Relaxed crystal structures

Zr2GeAs3 (P-4m2), relaxed in r2SCAN:
{"group": "P-4m2", "cell": {"a": 3.717, "c": 8.277}, "sites": [["Zr", "2g", 0, 0.5, 0.2685], ["Ge", "1a", 0, 0, 0], ["As", "1b", 0.5, 0.5, 0], ["As", "2g", 0, 0.5, 0.6169]]}
